Relaxed structures from a DFT study of N on O's site in amorphous In-Zn oxide (In:Zn = 5:1)

They can include metastable forms and reference structures, such as a clean host or a free molecule. Learned potentials proposed many of the starting structures, and made any amorphous part.

A periodic cell (In60NO101Zn12, charge +1), relaxed in r2SCAN:
174
Lattice="13.2354 0 0 0 13.2354 0 0 0 13.2354" pbc="T T T"
O 10.968 2.985 0.099
O 3.378 4.226 0.207
O 5.643 0.452 0.271
In 6.737 6.091 0.329
Zn 13.227 6.335 0.371
O 0.767 11.689 0.468
In 7.704 13.12 0.495
O 8.406 1.854 0.676
In 12.896 3.062 0.817
O 4.794 6.915 0.814
O 9.014 8.578 0.807
O 11.264 10.48 0.838
O 6.648 4.05 1.137
In 4.116 9.024 1.102
O 11.224 6.236 1.178
In 11.118 8.445 1.242
O 0.119 1.002 1.29
O 1.662 6.312 1.267
Zn 4.843 3.384 1.415
O 4.109 11.286 1.547
In 12.096 12.325 1.472
O 3.399 1.893 1.614
O 1.922 9.46 1.691
O 6.248 9.372 1.758
Zn 2.428 4.669 1.953
In 1.986 11.493 2.168
O 10.466 0.039 2.317
O 0.94 3.588 2.434
O 7.643 12.196 2.365
In 7.802 2.937 2.479
O 6.994 6.582 2.492
In 8.04 8.4 2.587
In 1.55 1.597 2.847
O 11.484 3.57 2.779
In 1.394 7.658 2.801
O 4.159 4.639 2.86
O 12.456 8.177 2.934
In 10.497 5.499 2.977
In 4.971 6.508 3.022
In 4.319 0.768 3.143
In 6.045 11.048 3.077
O 3.547 7.999 3.186
O 13.2 11.756 3.234
O 2.467 13.009 3.37
In 10.815 1.728 3.495
O 5.902 2.277 3.457
O 8.756 4.5 3.474
O 9.494 7.314 3.735
In 9.345 12.223 3.771
O 8.716 1.652 3.858
O 10.432 10.451 3.95
O 12.998 1.667 4.059
In 12.521 9.976 4.13
O 7.66 9.655 4.202
O 0.992 5.824 4.322
O 3.122 2.117 4.412
Zn 4.44 3.53 4.449
In 12.972 3.853 4.359
O 5.441 12.755 4.372
In 7.888 6.018 4.603
O 1.133 8.742 4.649
O 4.951 10.066 4.595
In 7.001 0.965 4.866
O 11.455 5.417 4.875
O 5.897 6.653 5.016
In 3.129 9.105 5.013
O 10.803 0.213 5.098
In 12.886 13.067 5.067
In 12.72 7.077 5.175
In 9.558 9.097 5.295
O 8.056 12.483 5.417
In 6.299 8.676 5.612
O 3.824 4.771 5.765
O 11.618 8.694 5.773
O 13.059 11.114 5.906
Zn 5.004 11.467 6.041
Zn 2.315 1.948 6.134
O 8.221 7.727 6.123
O 11.277 2.991 6.185
O 0.898 3.463 6.205
In 1.87 5.341 6.234
O 1.258 0.362 6.286
Zn 10.194 4.575 6.296
O 6.431 2.288 6.389
O 8.182 4.934 6.411
O 4.081 8.035 6.543
O 3.148 10.634 6.568
In 10.231 1.25 6.864
In 4.834 6.082 6.999
O 0.26 6.491 7.045
O 6.536 10.106 7.04
O 9.806 10.302 7.23
In 1.558 11.807 7.152
In 11.963 10.03 7.394
In 7.968 11.648 7.355
O 5.606 12.534 7.566
O 12.084 0.833 7.809
In 5.272 1.296 7.769
O 3.351 1.971 7.819
In 12.833 2.793 7.788
In 7.25 3.621 7.871
O 10.308 5.746 7.905
In 8.355 6.649 7.891
O 8.997 0.082 8.049
Zn 3.64 9.25 7.988
O 2.846 5.675 8.103
O 9.227 2.845 8.207
O 6.19 7.128 8.271
O 5.301 4.467 8.498
O 0.014 11.253 8.536
In 12.126 6.392 8.601
Zn 6.678 9.145 8.831
O 11.544 8.548 8.887
O 2.77 12.263 8.969
In 3.295 3.8 9.101
O 1.225 2.752 9.239
Zn 4.748 11.758 9.185
O 6.612 1.879 9.302
O 12.141 4.191 9.298
O 7.915 5.138 9.36
O 8.403 8.085 9.443
O 2.315 8.964 9.423
O 4.924 9.828 9.361
In 9.677 9.753 9.378
O 7.801 10.837 9.398
In 11.882 12.972 9.582
In 8.709 1.349 9.704
In 9.937 4.308 9.651
In 2.166 6.869 9.681
In 2.262 0.931 9.78
In 5.985 5.888 10.063
In 1.386 10.963 10.132
O 0.154 6.766 10.223
O 10.64 11.431 10.192
O 10.768 1.326 10.338
O 3.756 2.259 10.493
O 0.545 13.089 10.515
O 4.195 6.961 10.65
O 2.326 5.002 10.79
O 5.462 12.538 10.829
Zn 5.545 1.296 10.863
In 0.452 3.994 10.873
O 10.581 6.011 10.881
Zn 7.404 11.968 10.882
In 12.182 8.32 10.98
In 3.976 9.082 11.08
O 8.944 3.098 11.199
O 13.155 10.113 11.318
In 8.92 7.233 11.409
O 10.199 8.977 11.455
O 8.232 0.402 11.569
O 2.723 10.739 11.74
O 5.968 4.881 11.867
O 6.988 7.703 12.044
O 2.78 0.272 12.149
In 10.49 11.052 12.243
In 10.12 1.42 12.345
O 0.988 2.435 12.31
In 7.234 3.197 12.463
In 0.657 0.264 12.57
O 12.802 4.765 12.626
In 3.443 6.096 12.556
O 2.772 8.174 12.63
O 5.205 10.018 12.551
O 8.251 11.255 12.626
In 4.259 12.039 12.642
In 3.234 2.275 12.651
O 11.439 12.979 12.71
N 5.487 1.775 12.772
In 10.606 4.943 12.773
O 8.658 5.606 12.849
In 1.117 9.63 12.962
O 12.749 8.107 13.06
In 7.21 9.509 13.074

A periodic cell (In60NO101Zn12, charge +1), relaxed in HSE06:
174
Lattice="13.2354 0 0 0 13.2354 0 0 0 13.2354" pbc="T T T"
O 10.962 2.999 0.099
O 5.643 0.459 0.228
O 3.391 4.249 0.185
In 6.753 6.09 0.318
Zn 13.217 6.336 0.375
O 0.742 11.694 0.431
In 7.678 13.113 0.493
O 8.39 1.833 0.683
In 12.893 3.049 0.793
O 4.814 6.945 0.805
O 11.262 10.485 0.822
O 9.035 8.63 0.853
O 6.655 4.041 1.123
In 4.126 9.071 1.092
O 11.223 6.24 1.205
In 11.135 8.458 1.234
O 0.129 1.002 1.263
O 1.635 6.33 1.3
Zn 4.841 3.416 1.433
O 3.991 11.269 1.407
In 12.088 12.328 1.442
O 3.418 1.919 1.611
O 1.876 9.465 1.679
O 6.256 9.433 1.79
Zn 2.418 4.682 1.927
In 1.964 11.501 2.117
O 10.538 0.05 2.39
O 0.934 3.579 2.401
O 7.711 12.203 2.369
In 7.801 2.935 2.474
O 6.982 6.591 2.472
In 8.042 8.373 2.592
In 1.555 1.605 2.824
O 11.479 3.572 2.814
In 1.389 7.697 2.792
O 4.152 4.681 2.854
O 12.454 8.2 2.936
In 10.492 5.495 2.993
In 4.971 6.544 3.003
In 4.32 0.778 3.143
O 3.555 8.034 3.167
In 6.227 11.023 3.216
O 13.195 11.741 3.211
O 2.471 13.021 3.299
O 5.908 2.272 3.448
O 8.733 4.518 3.446
In 10.823 1.748 3.542
O 9.47 7.295 3.763
In 9.403 12.239 3.796
O 8.723 1.671 3.859
O 10.434 10.449 3.998
O 13.018 1.676 4.051
In 12.521 9.971 4.132
O 7.67 9.613 4.218
In 12.993 3.864 4.342
O 5.463 12.758 4.332
O 3.117 2.109 4.405
Zn 4.39 3.555 4.431
O 0.976 5.794 4.352
In 7.883 6.007 4.613
O 4.979 10.065 4.622
O 1.154 8.722 4.651
In 7.018 0.966 4.851
O 11.457 5.416 4.879
O 5.909 6.66 5
In 3.15 9.1 5.006
In 12.898 13.049 5.009
O 10.826 0.237 5.14
In 12.731 7.063 5.189
In 9.575 9.066 5.305
O 8.045 12.455 5.387
In 6.304 8.658 5.653
O 3.803 4.801 5.76
O 11.633 8.678 5.778
O 13.038 11.112 5.891
Zn 2.288 1.93 6.127
O 8.226 7.727 6.147
Zn 4.991 11.463 6.054
O 1.252 0.325 6.238
O 11.274 2.985 6.239
O 0.882 3.454 6.215
Zn 10.211 4.585 6.318
In 1.851 5.322 6.257
O 6.462 2.265 6.387
O 8.19 4.933 6.412
O 4.106 8.037 6.53
O 3.125 10.619 6.561
In 10.271 1.247 6.919
In 4.822 6.078 6.998
O 6.566 10.116 7.04
O 0.241 6.466 7.058
In 1.541 11.798 7.136
O 9.823 10.293 7.237
In 8.01 11.637 7.34
In 11.967 10.023 7.39
O 5.556 12.55 7.555
In 5.267 1.308 7.744
O 3.358 1.99 7.795
In 12.831 2.806 7.812
O 12.095 0.85 7.892
In 7.259 3.612 7.858
O 10.304 5.744 7.934
In 8.353 6.641 7.903
O 8.979 0.096 8.037
Zn 3.635 9.236 7.983
O 2.84 5.671 8.107
O 9.22 2.843 8.242
O 6.186 7.106 8.262
O 5.292 4.455 8.481
O 0.041 11.213 8.516
In 12.117 6.387 8.618
Zn 6.692 9.161 8.836
O 11.538 8.551 8.888
O 2.738 12.282 8.958
In 3.284 3.788 9.09
O 1.226 2.742 9.245
Zn 4.719 11.754 9.168
O 6.595 1.873 9.28
O 12.145 4.188 9.321
O 7.9 5.124 9.341
O 8.406 8.083 9.445
O 2.333 8.929 9.422
In 9.688 9.747 9.383
O 4.923 9.822 9.351
O 7.83 10.844 9.388
In 11.862 12.99 9.648
In 8.682 1.346 9.711
In 9.918 4.301 9.671
In 2.16 6.854 9.688
In 2.245 0.929 9.794
In 5.974 5.852 10.037
In 1.392 10.952 10.11
O 0.146 6.79 10.214
O 10.67 11.407 10.212
O 10.72 1.321 10.366
O 3.739 2.258 10.479
O 0.532 13.084 10.538
O 4.207 6.946 10.655
Zn 5.523 1.269 10.833
O 2.317 5.001 10.774
O 5.438 12.517 10.816
In 0.461 3.991 10.881
O 10.553 5.979 10.89
Zn 7.378 11.957 10.877
In 12.185 8.343 10.973
In 3.986 9.071 11.07
O 8.903 3.099 11.219
O 13.203 10.085 11.3
In 8.927 7.242 11.415
O 10.202 8.973 11.454
O 8.197 0.399 11.559
O 2.73 10.728 11.698
O 6.003 4.893 11.858
O 2.795 0.288 12.131
O 7.026 7.724 12.085
O 1.007 2.441 12.308
In 10.431 11.061 12.261
In 10.076 1.442 12.361
In 7.196 3.165 12.464
O 5.219 9.998 12.53
In 0.71 0.273 12.575
In 3.267 2.286 12.646
O 12.8 4.758 12.627
In 3.485 6.117 12.553
O 2.789 8.177 12.63
O 8.222 11.257 12.632
In 4.24 12.02 12.61
N 5.489 1.753 12.743
O 11.328 12.979 12.739
In 10.606 4.958 12.794
O 8.691 5.668 12.887
In 1.132 9.618 12.945
O 12.74 8.107 13.048
In 7.205 9.514 13.109

A periodic cell (In60NO101Zn12, net moment 1 μB), relaxed in r2SCAN:
174
Lattice="13.2354 0 0 0 13.2354 0 0 0 13.2354" pbc="T T T"
O 10.931 2.976 0.12
O 3.309 4.296 0.111
Zn 0.004 6.303 0.341
In 6.81 6.24 0.418
O 0.711 11.651 0.461
In 7.622 13.11 0.627
O 8.321 1.856 0.694
In 12.883 3.027 0.79
O 4.819 6.904 0.846
O 9.02 8.517 0.828
O 11.262 10.443 0.877
In 4.055 8.897 1.114
O 5.566 12.95 1.057
Zn 4.879 3.515 1.223
O 6.704 4.195 1.161
O 11.186 6.201 1.161
O 0.133 0.992 1.264
O 1.591 6.3 1.324
In 11.123 8.409 1.281
O 3.428 2.064 1.53
In 12.083 12.323 1.476
O 3.937 10.94 1.634
O 1.699 9.368 1.714
O 6.292 9.386 1.768
Zn 2.434 4.666 1.875
In 1.902 11.397 2.191
O 10.509 0.033 2.4
O 0.944 3.575 2.388
O 7.792 12.044 2.432
In 7.797 2.975 2.479
O 7.014 6.682 2.553
In 8.082 8.513 2.642
In 4.48 0.748 2.777
In 1.619 1.596 2.807
O 11.484 3.56 2.787
O 4.173 4.649 2.783
In 1.349 7.604 2.859
In 5.892 11.177 2.85
In 10.511 5.499 2.993
O 12.403 8.106 3.023
In 4.982 6.495 3.066
O 2.608 13.026 3.109
O 3.528 7.97 3.178
O 13.222 11.751 3.263
O 5.93 2.288 3.409
O 8.756 4.528 3.485
In 10.811 1.733 3.557
O 9.534 7.324 3.746
In 9.365 12.179 3.84
O 8.715 1.692 3.868
O 13.035 1.649 4.037
O 10.501 10.443 4.012
In 12.559 9.949 4.163
O 3.12 2.085 4.338
Zn 4.412 3.492 4.341
In 13.015 3.843 4.294
O 0.972 5.815 4.329
O 7.779 9.673 4.306
O 5.433 12.795 4.293
O 5.009 10.098 4.531
In 7.913 6.058 4.609
O 1.156 8.75 4.678
In 6.981 0.976 4.831
O 11.456 5.373 4.896
O 5.915 6.684 5.031
In 3.176 9.141 4.964
O 10.818 0.2 5.149
In 12.889 13.067 5.07
In 12.687 7.047 5.2
In 9.603 9.083 5.346
O 8.099 12.577 5.501
In 6.336 8.73 5.587
O 3.838 4.786 5.673
O 11.646 8.679 5.849
O 13.063 11.112 5.929
Zn 5.019 11.542 5.938
Zn 2.322 1.926 6.043
O 8.244 7.708 6.139
O 11.226 2.94 6.188
O 0.887 3.449 6.161
In 1.88 5.314 6.205
O 1.257 0.354 6.308
Zn 10.169 4.542 6.281
O 6.426 2.278 6.385
O 8.171 4.922 6.412
O 4.096 8.072 6.518
O 3.181 10.672 6.512
In 10.204 1.199 6.91
In 4.832 6.1 6.936
O 0.266 6.454 7.053
O 6.561 10.104 7.063
In 1.561 11.771 7.138
O 9.815 10.316 7.27
In 11.965 10.046 7.439
In 7.947 11.663 7.387
O 5.584 12.523 7.562
In 12.799 2.807 7.738
In 5.266 1.289 7.759
O 3.338 1.975 7.754
O 12.069 0.844 7.877
In 7.24 3.607 7.862
O 10.303 5.725 7.901
In 8.355 6.636 7.889
O 2.871 5.689 8.039
Zn 3.67 9.298 7.957
O 9.014 0.045 8.145
O 9.206 2.825 8.226
O 6.192 7.136 8.226
O 5.296 4.474 8.473
In 12.121 6.388 8.594
O 0.021 11.272 8.555
Zn 6.67 9.158 8.833
O 11.528 8.53 8.904
O 2.772 12.253 8.953
In 3.301 3.796 9.063
O 1.198 2.788 9.156
Zn 4.766 11.802 9.24
O 6.584 1.878 9.3
O 12.128 4.19 9.289
O 7.904 5.138 9.377
O 8.388 8.087 9.432
O 2.309 8.997 9.371
In 9.662 9.771 9.402
O 4.922 9.868 9.363
O 7.785 10.846 9.444
In 2.188 0.952 9.571
In 9.946 4.3 9.634
In 2.158 6.89 9.607
In 11.871 12.991 9.657
In 8.676 1.354 9.752
In 5.968 5.936 9.991
In 1.391 10.961 10.141
O 0.165 6.751 10.211
O 10.669 11.409 10.236
O 10.726 1.31 10.412
O 3.674 2.165 10.428
O 4.177 7.036 10.525
O 0.586 13.103 10.54
O 2.36 4.988 10.683
In 0.472 4.004 10.84
Zn 5.555 1.303 10.928
O 10.58 6.029 10.885
Zn 7.394 11.98 10.932
O 5.451 12.566 10.927
In 12.152 8.291 10.984
In 3.959 9.123 11.076
O 8.968 3.127 11.184
O 13.174 10.056 11.298
In 8.908 7.229 11.371
O 10.168 8.976 11.459
O 8.136 0.438 11.617
O 2.7 10.735 11.771
O 5.838 5.142 11.888
O 7.035 7.75 12.08
O 0.993 2.425 12.261
In 10.448 11.034 12.295
O 2.878 0.245 12.416
In 10.039 1.391 12.416
In 7.322 3.493 12.429
In 3.668 6.073 12.413
O 5.215 10.003 12.549
In 0.779 0.236 12.603
In 3.209 2.314 12.589
N 5.506 2.337 12.558
O 12.789 4.736 12.593
O 2.811 8.129 12.629
O 8.251 11.285 12.666
In 10.604 4.929 12.758
O 8.589 5.489 12.755
In 4.281 11.967 12.799
O 11.328 12.949 12.763
O 12.703 8.061 13.047
In 1.092 9.579 12.961
In 7.22 9.546 13.105

A periodic cell (In60NO101Zn12, net moment 1 μB), relaxed in HSE06:
174
Lattice="13.2354 0 0 0 13.2354 0 0 0 13.2354" pbc="T T T"
O 10.933 2.982 0.113
O 3.312 4.326 0.087
Zn 13.23 6.298 0.341
In 6.83 6.244 0.428
O 0.713 11.656 0.445
In 7.617 13.101 0.636
O 8.309 1.835 0.702
In 12.888 3.004 0.75
O 4.843 6.919 0.843
O 9.051 8.56 0.879
O 11.286 10.438 0.857
O 6.705 4.193 1.145
In 4.069 8.902 1.11
O 5.572 12.934 1.058
O 0.138 0.985 1.231
Zn 4.871 3.555 1.231
O 11.177 6.195 1.182
In 11.144 8.414 1.279
O 1.559 6.316 1.357
O 3.443 2.101 1.522
In 12.081 12.323 1.452
O 3.936 10.929 1.63
O 1.693 9.38 1.704
O 6.304 9.402 1.788
Zn 2.417 4.679 1.853
In 1.9 11.401 2.17
O 0.923 3.568 2.353
O 7.796 12.041 2.436
O 10.556 -0.001 2.474
In 7.783 2.972 2.471
O 7.011 6.694 2.546
In 8.089 8.503 2.662
In 4.482 0.766 2.751
In 1.617 1.608 2.789
O 11.456 3.543 2.826
O 4.162 4.687 2.778
In 5.884 11.192 2.843
In 1.349 7.633 2.863
In 10.491 5.478 3.001
O 12.406 8.126 3.027
O 2.613 13.049 3.032
In 4.989 6.518 3.063
O 3.538 7.985 3.169
O 13.231 11.734 3.247
O 5.926 2.287 3.397
O 8.719 4.542 3.461
In 10.798 1.722 3.582
O 9.521 7.298 3.77
O 8.704 1.696 3.85
In 9.365 12.157 3.851
O 13.044 1.648 4.023
O 10.505 10.439 4.052
In 12.56 9.948 4.169
O 3.093 2.093 4.327
Zn 4.364 3.512 4.323
In 13.016 3.84 4.276
O 0.953 5.809 4.342
O 7.804 9.644 4.325
O 5.429 12.811 4.262
O 5.024 10.106 4.538
In 7.912 6.056 4.623
O 1.18 8.761 4.667
In 6.986 0.974 4.815
O 11.45 5.364 4.892
O 5.927 6.702 5.024
In 3.196 9.139 4.963
In 12.884 13.052 5.025
O 10.83 0.225 5.188
In 12.676 7.029 5.2
In 9.617 9.057 5.358
O 8.09 12.566 5.487
In 6.355 8.741 5.595
O 3.817 4.819 5.663
O 11.659 8.665 5.853
O 13.04 11.114 5.92
Zn 5.006 11.56 5.923
Zn 2.286 1.915 6.034
O 0.865 3.45 6.159
In 1.859 5.306 6.21
O 8.252 7.702 6.162
O 1.244 0.321 6.265
O 11.225 2.939 6.251
Zn 10.183 4.55 6.306
O 6.444 2.261 6.379
O 8.178 4.92 6.415
O 4.112 8.081 6.511
O 3.164 10.666 6.505
In 4.818 6.11 6.925
In 10.245 1.193 6.961
O 0.236 6.431 7.051
O 6.595 10.11 7.066
In 1.545 11.762 7.12
O 9.834 10.307 7.283
In 11.971 10.038 7.437
In 7.988 11.653 7.374
O 5.54 12.536 7.547
In 5.259 1.297 7.734
O 3.337 1.983 7.736
In 12.793 2.822 7.757
In 7.245 3.596 7.85
O 10.299 5.728 7.932
In 8.348 6.628 7.9
O 12.084 0.859 7.957
O 2.861 5.693 8.031
Zn 3.671 9.297 7.955
O 9.003 0.056 8.14
O 6.185 7.116 8.221
O 9.198 2.823 8.255
O 5.282 4.463 8.453
O 0.056 11.226 8.54
In 12.117 6.387 8.607
Zn 6.685 9.172 8.833
O 11.526 8.534 8.908
O 2.748 12.266 8.941
In 3.289 3.787 9.046
O 1.192 2.78 9.148
Zn 4.75 11.801 9.224
O 6.571 1.872 9.272
O 12.13 4.191 9.31
O 7.885 5.124 9.359
O 8.392 8.081 9.439
O 2.334 8.975 9.383
In 9.675 9.765 9.41
O 4.927 9.864 9.365
O 7.818 10.85 9.438
In 2.171 0.955 9.551
In 9.932 4.296 9.646
In 2.16 6.878 9.611
In 11.864 13.004 9.722
In 8.656 1.352 9.756
In 5.948 5.905 9.957
In 1.411 10.954 10.128
O 0.163 6.782 10.197
O 10.71 11.383 10.261
O 10.687 1.294 10.443
O 3.649 2.154 10.413
O 4.178 7.029 10.53
O 2.348 4.976 10.648
O 0.591 13.1 10.564
In 0.481 3.994 10.84
Zn 5.552 1.286 10.903
O 10.554 5.997 10.9
Zn 7.375 11.972 10.927
O 5.437 12.55 10.919
In 12.165 8.318 10.978
In 3.964 9.123 11.073
O 8.941 3.128 11.189
O 13.232 10.032 11.29
In 8.914 7.227 11.37
O 10.176 8.964 11.459
O 8.098 0.439 11.605
O 2.719 10.741 11.758
O 5.859 5.177 11.871
O 7.086 7.766 12.134
O 1.021 2.424 12.253
In 10.402 11.03 12.316
In 9.992 1.409 12.43
In 7.306 3.52 12.414
In 3.721 6.092 12.413
O 2.933 0.258 12.463
N 5.506 2.365 12.511
In 0.867 0.233 12.614
In 3.239 2.334 12.577
O 12.793 4.725 12.588
O 2.837 8.136 12.638
O 5.222 9.989 12.553
O 8.227 11.282 12.671
In 10.606 4.934 12.775
O 8.596 5.491 12.768
In 4.299 11.951 12.797
O 11.194 12.942 12.815
O 12.702 8.059 13.037
In 1.11 9.571 12.958
In 7.223 9.55 13.141

A periodic cell (In60NO101Zn12, charge -1), relaxed in r2SCAN:
174
Lattice="13.2354 0 0 0 13.2354 0 0 0 13.2354" pbc="T T T"
O 10.957 2.959 0.129
O 3.414 4.258 0.151
In 6.889 0.607 0.28
Zn 0.023 6.282 0.308
O 0.691 11.692 0.427
In 6.858 6.259 0.46
O 8.384 1.976 0.731
In 12.91 3.036 0.787
O 9.048 8.491 0.844
O 4.86 6.892 0.863
O 11.257 10.44 0.927
O 11.199 6.198 1.13
In 4.214 8.899 1.078
O 6.688 4.227 1.174
O 0.164 1.008 1.263
O 1.596 6.275 1.324
In 11.168 8.398 1.263
O 5.514 12.7 1.325
Zn 4.929 3.424 1.38
O 3.656 10.839 1.422
In 12.068 12.357 1.467
O 3.486 1.971 1.582
O 1.263 9.411 1.847
O 6.37 9.552 1.778
Zn 2.489 4.667 1.862
In 1.807 11.394 2.198
O 1.01 3.572 2.368
O 10.598 0.15 2.465
In 7.887 3.056 2.494
O 6.991 6.778 2.579
In 8.125 8.557 2.652
In 1.651 1.589 2.785
O 11.561 3.63 2.786
O 4.186 4.641 2.854
In 1.33 7.586 2.854
In 4.438 0.669 2.967
In 10.602 5.593 3.017
O 7.716 12.635 3.042
In 4.96 6.506 3.084
O 3.514 8.017 3.118
O 12.34 7.995 3.096
In 6.187 11.243 3.065
O 2.545 12.971 3.212
O 5.969 2.263 3.318
O 13.163 11.767 3.267
O 8.791 4.691 3.374
In 10.891 1.833 3.672
O 9.536 7.396 3.797
O 8.832 1.978 4.032
O 10.506 10.458 4.032
In 9.532 12.282 3.952
O 13.121 1.687 4.064
In 12.575 9.92 4.133
In 13.101 3.888 4.258
O 7.752 9.768 4.29
O 3.17 2.057 4.367
Zn 4.478 3.463 4.405
O 1.004 5.818 4.353
O 5.014 10.106 4.516
O 5.394 12.819 4.548
In 7.924 6.106 4.597
In 7.109 0.922 4.687
O 1.155 8.711 4.705
O 11.482 5.373 4.934
In 3.171 9.164 4.936
O 5.909 6.694 5.036
In 12.981 13.059 5.039
O 10.946 0.188 5.173
In 12.703 7.054 5.244
In 9.602 9.126 5.378
In 6.318 8.747 5.595
O 3.841 4.768 5.702
O 8.4 12.921 5.826
O 11.644 8.692 5.859
O 13.112 11.093 5.904
Zn 2.312 1.939 6.056
O 11.159 2.856 6.149
O 8.215 7.763 6.143
Zn 5.026 11.506 6.056
O 0.877 3.453 6.171
In 1.883 5.307 6.241
O 6.417 2.304 6.269
Zn 10.162 4.49 6.263
O 1.247 0.378 6.389
O 8.172 4.946 6.375
O 4.102 8.089 6.493
O 3.191 10.664 6.521
In 10.081 1.084 6.897
In 4.831 6.112 6.935
O 6.578 10.171 7.029
O 0.28 6.455 7.091
In 1.571 11.763 7.151
O 9.827 10.329 7.29
In 11.983 10.049 7.439
In 7.956 11.735 7.51
In 5.287 1.275 7.628
O 3.366 1.984 7.745
In 12.745 2.764 7.705
O 5.623 12.512 7.682
In 7.225 3.595 7.801
O 11.982 0.843 7.924
O 10.299 5.7 7.877
In 8.367 6.638 7.87
Zn 3.646 9.278 7.963
O 2.887 5.697 8.053
O 9.17 2.794 8.203
O 6.19 7.176 8.21
O 9.164 13.191 8.427
O 5.302 4.496 8.458
O 0.059 11.229 8.537
In 12.105 6.356 8.614
Zn 6.671 9.18 8.816
O 11.542 8.511 8.899
O 2.777 12.26 8.971
O 1.195 2.788 9.12
In 3.322 3.788 9.06
O 6.568 1.869 9.226
O 12.117 4.159 9.266
O 7.887 5.139 9.328
Zn 4.756 11.808 9.332
O 8.405 8.072 9.426
O 2.302 8.967 9.376
In 9.682 9.758 9.424
O 4.911 9.861 9.354
O 7.782 10.804 9.468
In 2.172 0.959 9.554
In 9.926 4.272 9.619
In 2.146 6.869 9.623
In 11.76 13.055 9.721
In 8.655 1.412 9.829
In 5.978 5.967 9.966
O 0.16 6.715 10.225
In 1.359 10.983 10.155
O 10.755 11.344 10.266
O 3.671 2.16 10.427
O 4.168 7.029 10.535
O 0.551 13.122 10.526
O 10.696 1.379 10.554
O 2.375 4.969 10.694
Zn 5.521 1.338 10.833
In 0.485 3.963 10.83
O 10.571 5.971 10.865
In 12.188 8.293 10.976
Zn 7.408 11.942 10.985
O 5.464 12.543 11.017
In 3.939 9.102 11.068
O 8.885 3.175 11.171
O 13.205 10.037 11.334
In 8.927 7.207 11.365
O 10.208 8.918 11.465
O 8.108 0.439 11.674
O 2.697 10.716 11.733
O 5.823 5.188 11.862
O 7.056 7.732 12.093
O 1.064 2.434 12.271
In 10.445 11 12.324
O 2.906 0.234 12.418
In 7.206 3.569 12.373
In 3.708 6.042 12.425
O 5.232 9.944 12.538
O 8.333 11.164 12.535
In 0.81 0.27 12.589
In 9.987 1.334 12.563
N 5.635 2.108 12.633
In 3.359 2.277 12.619
O 12.796 4.716 12.572
O 2.831 8.131 12.691
In 10.594 4.889 12.753
O 8.594 5.497 12.758
In 4.214 11.889 12.835
O 11.311 12.925 12.775
O 12.727 8.04 13.036
In 1.122 9.58 13.009
In 7.264 9.549 13.072
